Relaxed point defects in SnNa2O3 (C2/c)

Each is one defect in a periodic cell, named by the atoms that it adds and removes. Nearby atoms may have rearranged, and its site needn't be the most stable one. Unless it was free, the lattice is the bulk crystal's, which may come from another functional.

Na in place of one O atom (Na25O35Sn12, charge -1), loosely relaxed in r2SCAN:
72
Lattice="-8.2951 -4.7935 0.0127 -8.2951 4.7935 0.0127 1.8611 0 -10.8729" pbc="T T T"
Na -5.064 -3.99 -10.844
Na -7.799 -2.415 -10.807
Na -2.316 -2.411 -10.825
Na -10.588 -0.767 -10.818
Na 0.507 -0.696 -10.789
Na -8.027 0.785 -10.786
Na -4.691 0.917 -9.914
O -5.792 -2.438 -9.362
O -8.847 -0.98 -9.406
O -8.865 2.634 -9.396
O -5.798 4.065 -9.383
O -3.261 -0.82 -9.315
O -11.618 0.821 -9.267
O -0.656 0.821 -9.327
O -3.223 2.484 -9.278
Sn -9.686 -2.376 -8.165
Sn -1.404 -0.77 -8.173
Sn -6.888 -0.729 -8.234
Sn -6.907 2.36 -8.234
Na -6.902 -3.975 -8.145
Sn -4.155 -2.398 -8.128
Sn -12.449 -0.763 -8.13
Na -9.65 0.824 -8.124
Na -4.084 0.815 -7.638
O -7.916 -2.199 -7.051
O -10.672 -0.949 -6.978
O -2.038 0.821 -6.953
O -10.685 2.6 -6.993
O -7.92 3.845 -7.039
O -5.07 -1.008 -6.866
O -13.146 0.812 -6.925
O -7.728 0.823 -6.862
O -5.085 2.644 -6.904
Na -8.651 -4.036 -5.478
Na -6.024 -2.422 -5.499
Na -8.779 -0.725 -5.502
Na -11.41 0.756 -5.457
Na -8.74 2.372 -5.489
Na -6.057 4.046 -5.495
Na -11.495 -2.333 -5.386
Na -3.288 -0.836 -5.396
Na -5.979 0.742 -5.438
O -6.825 -3.856 -3.922
O -9.588 -2.583 -3.881
O -4.034 -2.579 -3.882
O -12.621 -0.826 -3.867
O -1.568 -0.823 -3.873
O -4.071 0.938 -3.872
O -7.102 -0.809 -3.841
O -9.586 0.947 -3.845
O -6.811 2.185 -3.803
Sn -7.842 -2.428 -2.753
Sn -13.345 0.782 -2.756
Na -7.842 3.987 -2.8
Na -10.598 -0.82 -2.686
Na -5.071 -0.819 -2.735
Sn -7.849 0.767 -2.677
Sn -2.298 0.777 -2.734
Sn -10.603 2.386 -2.691
Sn -5.059 2.381 -2.708
O -8.832 -3.858 -1.569
O -11.613 -2.587 -1.566
O -6.072 -2.605 -1.622
O -14.089 -0.782 -1.595
O -3.043 -0.799 -1.57
O -11.627 0.951 -1.55
O -8.563 -0.839 -1.542
O -8.864 2.211 -1.53
O -6.127 0.977 -1.416
Na -7.096 2.874 -0.278
Na -6.828 -1.185 -0.122
Na -4.102 0.718 -0.036

Na in place of one O atom (Na25O35Sn12, charge +2, atomic moments summing to 0.6 μB), loosely relaxed in r2SCAN:
72
Lattice="-8.2951 -4.7935 0.0127 -8.2951 4.7935 0.0127 1.8611 0 -10.8729" pbc="T T T"
Na -4.484 0.962 -9.985
O -5.894 3.796 -9.352
O -5.897 -2.155 -9.319
O -8.663 -0.932 -9.307
O -3.205 -0.851 -9.319
O -11.731 0.832 -9.32
O -0.646 0.823 -9.306
O -8.672 2.592 -9.295
O -3.156 2.552 -9.268
Na -6.914 -3.968 -8.153
Sn -4.15 -2.377 -8.154
Sn -1.396 -0.75 -8.15
Sn -9.68 -2.385 -8.13
Sn -12.435 -0.762 -8.14
Sn -6.954 -0.843 -8.088
Na -9.687 0.828 -8.141
Sn -6.958 2.492 -8.092
Na -4.079 0.826 -7.596
O -7.94 -2.221 -6.967
O -5.184 -0.96 -6.967
O -10.691 -0.943 -6.985
O -13.183 0.823 -7.009
O -7.609 0.824 -7.036
O -2.043 0.825 -6.951
O -10.706 2.613 -7.02
O -5.19 2.617 -6.999
O -7.939 3.872 -6.961
Na -8.657 -4.032 -5.42
Na -5.974 -2.415 -5.417
Na -8.862 -0.783 -5.375
Na -3.302 -0.829 -5.356
Na -14.349 -0.739 -5.407
Na -11.449 0.745 -5.423
Na -8.789 2.431 -5.388
Na -11.476 -2.326 -5.324
Na -5.985 0.714 -5.343
O -6.821 -3.856 -3.914
O -9.588 -2.585 -3.87
O -4.048 -2.58 -3.898
O -12.624 -0.828 -3.882
O -7.106 -0.81 -3.851
O -1.574 -0.827 -3.879
O -9.585 0.941 -3.864
O -4.073 0.933 -3.884
O -6.818 2.184 -3.814
Na -7.843 3.992 -2.816
Sn -7.838 -2.434 -2.749
Na -10.6 -0.821 -2.702
Na -5.07 -0.823 -2.731
Sn -13.347 0.777 -2.749
Sn -7.851 0.763 -2.683
Sn -2.298 0.77 -2.74
Sn -10.61 2.377 -2.712
Sn -5.055 2.38 -2.716
O -8.836 -3.866 -1.554
O -11.605 -2.583 -1.567
O -6.074 -2.618 -1.61
O -14.075 -0.785 -1.592
O -3.045 -0.818 -1.573
O -11.618 0.943 -1.552
O -8.564 -0.836 -1.534
O -8.88 2.199 -1.536
O -6.118 0.979 -1.421
Na -7.112 2.855 -0.39
Na -6.783 -1.142 -0.207
Na -4.023 0.673 -0.116
Na -6.991 -4.015 -0.03
Na -9.706 -2.382 -0.024
Na -12.398 -0.78 -0.003
Na -1.369 -0.736 -0.008
Na -9.863 0.721 -0.044
Na -12.432 2.377 0.018

Na in place of one Sn atom (Na25O36Sn11, charge -3), loosely relaxed in r2SCAN:
72
Lattice="-8.2951 -4.7935 0.0127 -8.2951 4.7935 0.0127 1.8611 0 -10.8729" pbc="T T T"
Na -10.553 -0.776 -10.818
Na 0.558 -0.732 -10.8
Na -13.381 0.777 -10.798
Na -2.391 0.8 -10.801
Na -10.592 2.35 -10.784
Na -5.047 2.422 -10.819
Na -7.692 -2.389 -10.706
Na -5.074 -0.661 -10.705
Na -7.898 0.706 -10.73
O -5.753 -2.372 -9.425
O -8.842 -0.983 -9.426
O -0.637 0.793 -9.352
O -6.096 1.008 -9.426
O -3.107 -0.931 -9.346
O -11.645 0.792 -9.27
O -8.676 2.595 -9.331
O -3.165 2.551 -9.28
O -5.89 3.903 -9.29
Sn -1.367 -0.772 -8.164
Na -6.901 -3.905 -8.146
Sn -9.611 -2.357 -8.145
Sn -4.193 -2.357 -8.143
Sn -12.428 -0.776 -8.125
Na -6.898 -0.778 -8.145
Na -9.599 0.783 -8.146
Na -4.202 0.782 -8.144
Sn -6.901 2.349 -8.145
O -2.157 0.79 -7.02
O -10.636 2.554 -7.012
O -5.126 2.595 -6.96
O -7.908 3.904 -7
O -8.048 -2.371 -6.866
O -4.959 -0.982 -6.863
O -10.69 -0.93 -6.943
O -13.164 0.789 -6.94
O -7.705 1.008 -6.865
Na -6.109 -2.389 -5.583
Na -8.721 -0.657 -5.586
Na -5.903 0.71 -5.561
Na -3.248 -0.774 -5.474
Na -14.358 -0.731 -5.49
Na -11.409 0.802 -5.492
Na -0.42 0.778 -5.493
Na -8.753 2.423 -5.472
Na -3.207 2.352 -5.505
O -6.825 -3.851 -3.885
O -4.03 -2.594 -3.852
O -12.629 -0.816 -3.866
O -7.106 -0.814 -3.856
O -1.568 -0.812 -3.853
O -9.589 0.949 -3.862
O -4.05 0.943 -3.877
O -6.814 2.209 -3.853
O -9.593 -2.593 -3.823
Sn -7.832 -2.411 -2.71
Na -10.596 -0.823 -2.693
Na -5.066 -0.823 -2.727
Sn -13.362 0.773 -2.722
Sn -7.834 0.778 -2.709
Sn -2.302 0.776 -2.698
Sn -10.59 2.382 -2.689
Sn -5.068 2.385 -2.73
Na -7.831 3.977 -2.708
O -11.631 -2.593 -1.565
O -6.069 -2.592 -1.596
O -14.095 -0.814 -1.564
O -8.555 -0.815 -1.56
O -3.032 -0.817 -1.554
O -6.075 0.951 -1.559
O -8.847 2.21 -1.563
O -8.839 -3.85 -1.533
O -11.614 0.944 -1.542

Na in place of one Sn atom (Na25O36Sn11, charge -2, atomic moments summing to 0.8 μB), loosely relaxed in r2SCAN:
72
Lattice="-8.2951 -4.7935 0.0127 -8.2951 4.7935 0.0127 1.8611 0 -10.8729" pbc="T T T"
Na -10.545 -0.776 -10.846
Na 0.551 -0.733 -10.822
Na -7.901 0.721 -10.767
Na -13.387 0.768 -10.831
Na -2.382 0.785 -10.824
Na -10.59 2.371 -10.814
Na -5.057 2.426 -10.845
Na -7.713 -2.393 -10.74
Na -5.057 -0.673 -10.741
O -5.75 -2.367 -9.413
O -8.837 -0.989 -9.41
O -6.11 1.003 -9.408
O -3.109 -0.937 -9.332
O -11.651 0.792 -9.282
O -0.643 0.798 -9.336
O -8.668 2.596 -9.32
O -3.16 2.555 -9.288
O -5.891 3.899 -9.299
Sn -1.365 -0.776 -8.161
Na -6.9 -3.911 -8.144
Sn -9.643 -2.376 -8.143
Sn -4.161 -2.379 -8.15
Sn -12.432 -0.776 -8.129
Na -6.899 -0.781 -8.143
Na -9.602 0.787 -8.148
Na -4.199 0.784 -8.142
Sn -6.904 2.391 -8.142
O -10.689 -0.935 -6.958
O -13.158 0.796 -6.954
O -2.148 0.793 -7.007
O -10.642 2.557 -7.004
O -5.133 2.595 -6.972
O -7.91 3.902 -6.989
O -8.053 -2.366 -6.874
O -4.96 -0.99 -6.881
O -7.694 1.002 -6.881
Na -8.743 -0.669 -5.551
Na -6.086 -2.392 -5.549
Na -14.35 -0.733 -5.469
Na -5.901 0.723 -5.528
Na -11.417 0.787 -5.467
Na -0.413 0.765 -5.456
Na -3.21 2.371 -5.478
Na -3.253 -0.778 -5.443
Na -8.743 2.428 -5.444
O -6.823 -3.848 -3.885
O -4.035 -2.588 -3.86
O -12.627 -0.815 -3.869
O -7.106 -0.814 -3.865
O -1.566 -0.812 -3.853
O -4.052 0.942 -3.882
O -9.587 0.951 -3.866
O -6.811 2.206 -3.857
O -9.592 -2.591 -3.828
Sn -7.831 -2.407 -2.71
Na -10.594 -0.822 -2.697
Na -5.068 -0.821 -2.723
Sn -13.357 0.775 -2.721
Sn -7.833 0.774 -2.71
Sn -2.307 0.779 -2.698
Sn -10.595 2.383 -2.691
Sn -5.062 2.385 -2.728
Na -7.83 3.976 -2.708
O -11.626 -2.587 -1.556
O -6.07 -2.591 -1.591
O -14.096 -0.814 -1.561
O -8.556 -0.815 -1.554
O -3.033 -0.816 -1.551
O -6.076 0.952 -1.554
O -8.848 2.208 -1.559
O -8.84 -3.848 -1.533
O -11.612 0.942 -1.538

Sn in place of one O atom (Na24O35Sn13, charge +2), loosely relaxed in r2SCAN:
72
Lattice="-8.2951 -4.7935 0.0127 -8.2951 4.7935 0.0127 1.8611 0 -10.8729" pbc="T T T"
Na -2.315 0.787 -10.852
Na -2.149 -2.309 -10.828
Na -4.974 -0.545 -10.826
Na -7.878 0.787 -10.814
Na 0.264 -0.546 -10.721
Sn -5.104 -3.497 -10.54
Na -4.765 2.137 -10.519
O -11.652 0.823 -9.391
O -8.573 -0.922 -9.276
O -3.079 -0.833 -9.295
O -0.583 0.887 -9.264
O -5.829 3.823 -9.33
O -6.125 0.85 -9.243
O -8.634 2.648 -9.248
O -3.046 2.632 -9.248
Sn -9.605 -2.332 -8.094
Sn -12.378 -0.754 -8.084
Sn -1.35 -0.703 -8.092
Na -9.66 0.88 -8.137
Sn -6.895 2.454 -8.096
Na -6.89 -3.952 -8.028
Sn -4.184 -2.2 -8.05
Sn -6.867 -0.696 -8.038
Na -4.086 0.888 -8.007
O -10.635 -0.878 -6.954
O -13.117 0.854 -7.005
O -7.64 0.876 -6.95
O -2.062 0.886 -6.95
O -10.705 2.647 -6.984
O -5.136 2.647 -6.972
O -7.863 -2.169 -6.933
O -7.889 3.897 -6.93
O -5.134 -0.792 -6.805
Na -8.791 2.387 -5.455
Na -8.666 -3.942 -5.431
Na -11.503 -2.34 -5.385
Na -14.303 -0.691 -5.432
Na -8.828 -0.705 -5.393
Na -3.305 -0.691 -5.39
Na -11.433 0.803 -5.4
Na -5.918 0.831 -5.371
Na -5.969 -2.297 -5.336
O -9.61 -2.55 -3.859
O -1.625 -0.805 -3.901
O -9.601 0.96 -3.865
O -4.094 0.977 -3.872
O -6.796 -3.755 -3.828
O -4.085 -2.555 -3.834
O -12.652 -0.79 -3.842
O -7.111 -0.795 -3.812
O -6.832 2.222 -3.839
Na -7.859 4.033 -3.133
Sn -2.349 0.789 -2.755
Sn -7.885 -2.373 -2.71
Na -10.615 -0.788 -2.704
Na -5.087 -0.785 -2.675
Sn -13.343 0.794 -2.684
Sn -7.855 0.795 -2.694
Sn -10.622 2.404 -2.71
Sn -5.085 2.409 -2.703
O -8.883 -3.888 -1.618
O -3.052 -0.79 -1.552
O -8.899 2.188 -1.561
O -11.632 -2.566 -1.549
O -14.099 -0.77 -1.531
O -8.56 -0.82 -1.493
O -11.619 0.973 -1.513
O -6.105 1.001 -1.502
O -6.086 -2.564 -1.423
Na -7.818 3.814 -0.795
Na -9.842 -2.331 -0.1
Na -12.347 -0.725 0.008

Sn in place of one O atom (Na24O35Sn13, charge +4), loosely relaxed in r2SCAN:
72
Lattice="-8.2951 -4.7935 0.0127 -8.2951 4.7935 0.0127 1.8611 0 -10.8729" pbc="T T T"
Na 0.548 -0.689 -10.852
Na -7.804 -2.438 -10.823
Na -2.323 0.754 -10.827
Na -9.356 0.887 -10.161
O -5.82 -2.177 -9.33
O -3.075 -0.935 -9.318
O -11.558 0.826 -9.309
O -0.597 0.829 -9.274
O -3.061 2.585 -9.29
O -5.814 3.837 -9.339
O -8.58 -0.966 -9.245
O -8.556 2.654 -9.221
Na -6.846 -3.964 -8.14
Sn -9.649 -2.411 -8.094
Sn -4.035 -2.39 -8.144
Sn -6.88 -0.97 -8.054
Sn -12.325 -0.75 -8.127
Sn -1.356 -0.733 -8.114
Na -4.072 0.823 -8.1
Sn -6.869 2.627 -8.05
Na -9.559 0.828 -7.757
O -7.357 0.826 -7.249
O -5.101 -0.954 -7.019
O -13.102 0.825 -7.024
O -2.095 0.822 -6.957
O -10.625 2.619 -6.954
O -5.095 2.604 -7.028
O -7.904 -2.268 -6.906
O -10.623 -0.96 -6.936
O -7.89 3.926 -6.894
Na -5.81 0.781 -5.521
Na -8.663 -4.032 -5.389
Na -5.923 -2.425 -5.419
Na -14.3 -0.69 -5.43
Na -3.269 -0.749 -5.415
Na -11.442 0.738 -5.395
Na -3.195 2.381 -5.425
Na -8.911 -0.927 -5.334
Na -8.811 2.564 -5.347
O -6.808 -3.888 -3.899
O -4.051 -2.577 -3.89
O -7.112 -0.889 -3.886
O -12.573 -0.796 -3.91
O -4.074 0.927 -3.865
O -9.578 0.97 -3.901
O -6.749 2.2 -3.908
O -9.587 -2.58 -3.807
O -1.554 -0.831 -3.82
Sn -7.794 0.76 -2.952
Na -5.074 -0.815 -2.778
Sn -13.34 0.778 -2.754
Sn -5.006 2.43 -2.805
Sn -7.818 -2.498 -2.737
Na -10.585 -0.807 -2.685
Sn -2.3 0.765 -2.694
Sn -10.644 2.386 -2.715
Na -7.812 3.961 -2.699
O -6.075 -2.605 -1.61
O -14.042 -0.817 -1.619
O -8.828 -3.843 -1.516
O -11.659 -2.62 -1.548
O -3.044 -0.816 -1.548
O -8.582 -0.722 -1.499
O -11.613 0.962 -1.526
O -8.855 2.15 -1.534
O -6.402 0.921 -1.351
Na -4.218 -2.18 -0.204
Na -6.505 -1.138 -0.077
Na -12.295 -1.001 -0.129
Sn -8.372 0.785 -0.105
Na -15.249 0.768 0.018
Na -6.465 2.781 -0.01

Sn in place of one O atom (Na24O35Sn13, charge +6), loosely relaxed in r2SCAN:
72
Lattice="-8.2951 -4.7935 0.0127 -8.2951 4.7935 0.0127 1.8611 0 -10.8729" pbc="T T T"
Na -7.933 0.781 -10.796
Na 0.469 -0.74 -10.75
Na -5.235 2.177 -10.675
Na -4.765 0.004 -10.587
O -12.678 1.279 -9.649
O -8.71 -0.96 -9.305
O -3.235 -0.98 -9.29
O -0.689 0.84 -9.315
O -3.257 2.659 -9.345
O -6.297 0.777 -9.153
O -8.747 2.571 -9.226
O -5.995 3.761 -9.174
Sn -9.77 -2.395 -8.152
Sn -1.383 -0.737 -8.123
Na -9.723 0.834 -8.082
Na -6.948 -4.003 -8.043
Sn -4.048 -2.341 -7.979
Sn -12.588 -0.953 -7.985
Sn -7.172 -0.65 -7.972
Na -4.223 0.79 -7.987
Sn -7.042 2.416 -8.006
O -5.342 -1.068 -7.157
O -8.002 -2.218 -6.983
O -10.756 -0.916 -7.038
O -13.099 0.804 -7.038
O -2.182 0.822 -7.007
O -5.263 2.489 -6.869
O -10.661 2.59 -6.929
O -7.977 3.897 -6.918
O -7.792 0.865 -6.821
Na -5.92 -2.431 -5.469
Na -0.41 0.746 -5.467
Na -11.519 -2.389 -5.431
Na -8.893 -0.701 -5.362
Na -11.374 0.735 -5.39
Na -5.922 0.786 -5.388
Na -6.09 4.014 -5.37
Na -3.214 -0.759 -5.349
Na -8.762 2.446 -5.344
O -12.484 -0.808 -3.966
O -6.701 -3.83 -3.929
O -3.936 -2.528 -3.88
O -4.049 0.937 -3.944
O -6.745 2.301 -3.906
O -9.529 -2.62 -3.759
O -1.476 -0.776 -3.807
O -7.134 -0.716 -3.787
O -9.488 0.95 -3.741
Sn -7.725 -2.422 -2.942
Sn -13.161 0.769 -2.814
Sn -2.375 0.752 -2.792
Sn -4.982 2.436 -2.806
Na -7.742 4.032 -2.793
Na -10.518 -0.805 -2.693
Na -5.012 -0.756 -2.747
Sn -7.706 0.968 -2.723
Sn -10.511 2.411 -2.639
O -5.89 -2.507 -1.677
O -13.922 -0.756 -1.687
O -11.543 -2.585 -1.624
O -6.009 1.053 -1.556
O -2.948 -0.757 -1.524
O -11.519 0.968 -1.518
O -8.733 2.249 -1.453
O -8.411 -3.784 -1.253
O -8.212 -1.086 -1.01
Sn -7.183 -2.588 -0.207
Na -15.303 -0.452 -0.169
Na -12.317 -0.806 -0.093
Na -4.144 0.766 -0.093
Na -10.057 -2.455 -0.041
Na -3.977 -2.266 -0.039

Sn in place of one O atom (Na24O35Sn13, charge -2), loosely relaxed in r2SCAN:
72
Lattice="-8.2951 -4.7935 0.0127 -8.2951 4.7935 0.0127 1.8611 0 -10.8729" pbc="T T T"
Na -2.309 0.776 -10.852
Na -10.551 -0.726 -10.804
Na 0.582 -0.587 -10.779
Na -7.866 0.759 -10.804
Na -10.615 2.359 -10.794
Na -5.075 2.37 -10.829
Sn -6.012 -2.481 -9.842
O -8.849 -0.886 -9.291
O -2.988 -0.826 -9.339
O -11.546 0.668 -9.27
O -0.645 0.854 -9.257
O -6.139 0.954 -9.3
O -3.151 2.53 -9.274
O -8.625 2.625 -9.276
O -5.857 3.854 -9.267
Sn -9.675 -2.354 -8.097
Sn -4.089 -2.367 -8.092
Sn -12.407 -0.78 -8.088
Sn -6.907 -0.753 -8.084
Sn -1.357 -0.747 -8.14
Na -9.652 0.831 -8.101
Na -4.137 0.808 -8.099
Sn -6.877 2.432 -8.125
Na -6.939 -4.033 -7.838
O -7.649 0.831 -6.959
O -10.648 2.579 -6.967
O -10.679 -0.953 -6.897
O -2.099 0.813 -6.94
O -5.146 2.58 -6.931
O -7.923 3.827 -6.912
O -8.011 -2.214 -6.846
O -5.099 -0.861 -6.808
O -13.114 0.74 -6.84
Na -3.285 -0.764 -5.453
Na -5.905 0.76 -5.451
Na -3.223 2.369 -5.465
Na -8.692 -4.009 -5.399
Na -5.991 -2.37 -5.419
Na -14.341 -0.756 -5.416
Na -8.842 -0.762 -5.383
Na -11.4 0.748 -5.415
Na -8.771 2.386 -5.442
O -6.829 -3.863 -3.901
O -9.589 -2.555 -3.864
O -4.008 -2.575 -3.889
O -12.602 -0.823 -3.909
O -7.08 -0.821 -3.858
O -1.572 -0.839 -3.915
O -4.061 0.92 -3.932
O -9.598 0.961 -3.894
O -6.828 2.221 -3.921
Na -10.603 -0.807 -2.758
Sn -13.333 0.781 -2.776
Sn -7.836 0.79 -2.752
Sn -2.3 0.764 -2.79
Sn -5.069 2.372 -2.797
Na -7.838 3.968 -2.765
Sn -7.823 -2.41 -2.66
Na -5.054 -0.83 -2.739
Sn -10.587 2.391 -2.685
O -8.878 -3.901 -1.639
O -11.658 -2.599 -1.637
O -6.014 -2.628 -1.622
O -14.053 -0.859 -1.63
O -8.591 -0.757 -1.606
O -3.03 -0.796 -1.573
O -6.056 0.987 -1.606
O -8.824 2.232 -1.569
O -11.594 0.928 -1.55
Na -10.164 -2.307 -0.159
Na -14.991 0.337 -0.136
Na -6.632 -0.375 -0.014

Sn in place of one O atom (Na24O35Sn13, charge +3, atomic moments summing to 0.7 μB), loosely relaxed in r2SCAN:
72
Lattice="-8.2951 -4.7935 0.0127 -8.2951 4.7935 0.0127 1.8611 0 -10.8729" pbc="T T T"
Na -2.328 0.788 -10.865
Na -7.786 -2.498 -10.777
Na 0.575 -0.685 -10.815
Na -9.846 0.918 -9.973
O -5.899 -2.152 -9.314
O -3.123 -0.958 -9.329
O -8.725 -0.935 -9.251
O -11.791 0.808 -9.251
O -0.649 0.818 -9.293
O -8.658 2.59 -9.255
O -3.138 2.566 -9.288
O -5.889 3.798 -9.324
Na -6.896 -3.972 -8.137
Sn -9.697 -2.41 -8.098
Sn -4.146 -2.38 -8.123
Sn -12.44 -0.789 -8.104
Sn -6.931 -0.836 -8.075
Sn -1.39 -0.763 -8.129
Na -4.111 0.807 -8.109
Sn -6.916 2.475 -8.081
Na -9.637 0.807 -7.657
O -7.931 -2.229 -6.968
O -5.141 -0.937 -6.982
O -13.176 0.815 -6.957
O -7.557 0.82 -6.976
O -2.11 0.805 -6.963
O -10.696 2.608 -6.966
O -5.145 2.565 -6.99
O -7.914 3.873 -6.966
O -10.697 -0.974 -6.937
Na -5.79 0.779 -5.49
Na -8.615 -4.035 -5.442
Na -11.466 -2.416 -5.421
Na -5.931 -2.424 -5.441
Na -8.808 -0.846 -5.362
Na -14.285 -0.729 -5.41
Na -3.222 -0.721 -5.435
Na -11.457 0.729 -5.393
Na -8.686 2.491 -5.377
O -6.719 -3.87 -3.876
O -9.473 -2.568 -3.858
O -7.007 -0.862 -3.899
O -12.514 -0.794 -3.85
O -1.448 -0.803 -3.886
O -3.951 0.938 -3.897
O -9.467 0.971 -3.872
O -6.688 2.254 -3.929
O -3.95 -2.624 -3.804
Sn -7.64 0.791 -2.881
Na -10.499 -0.823 -2.773
Na -4.967 -0.809 -2.812
Sn -10.491 2.422 -2.761
Sn -4.939 2.379 -2.764
Sn -7.727 -2.454 -2.744
Sn -13.284 0.761 -2.704
Sn -2.192 0.797 -2.737
Na -7.719 3.988 -2.71
O -11.504 -2.595 -1.57
O -5.979 -2.575 -1.574
O -13.965 -0.812 -1.55
O -2.902 -0.798 -1.599
O -8.457 -0.713 -1.577
O -5.994 0.952 -1.59
O -8.695 2.184 -1.561
O -8.738 -3.819 -1.535
O -11.339 0.981 -1.393
Na -4.178 -2.002 -0.286
Sn -9.282 0.698 -0.207
Na -12.282 -1.137 -0.105
Na -6.674 -0.921 -0.07
Na -6.711 2.568 -0.07
Na -15.237 0.758 0.009

Sn in place of one O atom (Na24O35Sn13, charge +1, atomic moments summing to 0.8 μB), loosely relaxed in r2SCAN:
72
Lattice="-8.2951 -4.7935 0.0127 -8.2951 4.7935 0.0127 1.8611 0 -10.8729" pbc="T T T"
Na -4.979 -0.511 -10.794
Na -7.898 0.807 -10.811
Na -2.313 0.801 -10.842
Na -10.444 2.471 -10.797
Na 0.26 -0.536 -10.718
Na -4.778 2.18 -10.563
Sn -5.039 -3.431 -10.404
O -11.588 0.65 -9.466
O -8.71 -0.894 -9.301
O -3.039 -0.778 -9.305
O -6.131 0.927 -9.292
O -0.573 0.899 -9.254
O -8.639 2.657 -9.254
O -5.842 3.87 -9.318
O -3.085 2.565 -9.227
Sn -9.634 -2.324 -8.086
Sn -12.384 -0.767 -8.092
Sn -6.896 -0.727 -8.119
Sn -1.337 -0.7 -8.098
Na -9.677 0.874 -8.145
Sn -6.891 2.459 -8.111
Na -6.898 -3.941 -8.004
Sn -4.164 -2.166 -8.017
Na -4.114 0.884 -8.013
O -13.114 0.839 -6.986
O -7.637 0.86 -6.987
O -10.675 2.638 -6.976
O -5.142 2.639 -6.955
O -7.925 -2.182 -6.903
O -10.663 -0.882 -6.932
O -2.075 0.868 -6.942
O -7.888 3.89 -6.919
O -5.092 -0.805 -6.785
Na -8.783 2.375 -5.464
Na -8.669 -3.936 -5.436
Na -11.509 -2.35 -5.394
Na -5.993 -2.299 -5.358
Na -14.292 -0.68 -5.443
Na -8.822 -0.706 -5.404
Na -3.287 -0.694 -5.4
Na -11.434 0.796 -5.402
Na -5.92 0.811 -5.41
O -9.599 -2.54 -3.859
O -1.622 -0.807 -3.906
O -9.595 0.962 -3.853
O -4.089 0.966 -3.88
O -6.825 2.205 -3.864
O -6.796 -3.763 -3.819
O -4.079 -2.56 -3.83
O -12.646 -0.79 -3.844
O -7.113 -0.801 -3.799
Na -7.855 4.011 -3.119
Sn -2.343 0.797 -2.76
Sn -7.878 -2.38 -2.686
Na -10.611 -0.793 -2.704
Na -5.087 -0.794 -2.671
Sn -13.338 0.796 -2.67
Sn -7.846 0.802 -2.686
Sn -10.617 2.407 -2.701
Sn -5.082 2.396 -2.722
O -8.89 -3.888 -1.621
O -11.633 -2.567 -1.556
O -14.102 -0.801 -1.563
O -3.048 -0.787 -1.561
O -8.872 2.228 -1.571
O -8.56 -0.809 -1.487
O -11.605 0.967 -1.515
O -6.092 0.993 -1.516
O -6.076 -2.57 -1.419
Na -7.807 3.901 -0.764
Na -9.828 -2.325 -0.062
Na -12.35 -0.779 0.005

Sn in place of one O atom (Na24O35Sn13, charge +5, atomic moments summing to 0.7 μB), loosely relaxed in r2SCAN:
72
Lattice="-8.2951 -4.7935 0.0127 -8.2951 4.7935 0.0127 1.8611 0 -10.8729" pbc="T T T"
Na 0.476 -0.718 -10.766
Na -7.935 0.789 -10.813
Na -5.222 2.208 -10.723
Na -4.777 -0.005 -10.614
O -12.285 1.094 -9.638
O -3.258 2.655 -9.357
O -3.222 -0.951 -9.285
O -8.711 -0.942 -9.317
O -0.696 0.858 -9.312
O -6.289 0.804 -9.187
O -8.743 2.597 -9.232
O -6.011 3.796 -9.213
Sn -9.784 -2.376 -8.155
Sn -12.574 -0.858 -8.062
Sn -1.389 -0.716 -8.118
Na -9.721 0.851 -8.105
Na -6.978 -3.986 -8.042
Sn -4.046 -2.372 -8.019
Sn -7.144 -0.645 -8.008
Na -4.22 0.818 -7.998
Sn -7.031 2.435 -8.028
O -5.32 -1.061 -7.171
O -10.765 -0.884 -7.054
O -8.007 -2.194 -7.004
O -13.162 0.833 -7.034
O -2.182 0.842 -6.992
O -7.769 0.871 -6.852
O -10.671 2.601 -6.939
O -5.25 2.553 -6.919
O -7.98 3.901 -6.913
Na -11.55 -2.368 -5.451
Na -5.946 -2.409 -5.445
Na -8.865 -0.707 -5.365
Na -11.41 0.74 -5.392
Na -5.932 0.782 -5.399
Na -0.409 0.763 -5.447
Na -6.091 4.02 -5.362
Na -3.227 -0.77 -5.349
Na -8.749 2.422 -5.341
O -12.503 -0.81 -3.956
O -4.048 0.921 -3.952
O -6.711 -3.819 -3.864
O -6.769 2.248 -3.881
O -3.959 -2.544 -3.849
O -7.094 -0.767 -3.829
O -1.481 -0.795 -3.813
O -9.499 0.925 -3.751
O -9.514 -2.643 -3.738
Sn -7.731 -2.405 -2.833
Sn -2.37 0.742 -2.793
Sn -13.191 0.755 -2.774
Sn -4.995 2.414 -2.809
Na -7.751 4.002 -2.776
Na -10.521 -0.823 -2.687
Na -5.018 -0.797 -2.715
Sn -7.724 0.86 -2.693
Sn -10.509 2.389 -2.644
O -13.93 -0.8 -1.674
O -11.554 -2.603 -1.628
O -5.995 1.03 -1.557
O -5.939 -2.54 -1.547
O -2.947 -0.773 -1.53
O -11.528 0.956 -1.511
O -8.74 2.223 -1.471
O -8.426 -3.759 -1.187
O -8.231 -1.011 -1.241
Na -15.26 -0.391 -0.166
Na -10.063 -2.437 -0.056
Na -12.343 -0.758 -0.061
Na -4.144 0.756 -0.086
Sn -7.236 -2.587 -0.023
Na -4.02 -2.303 -0.021
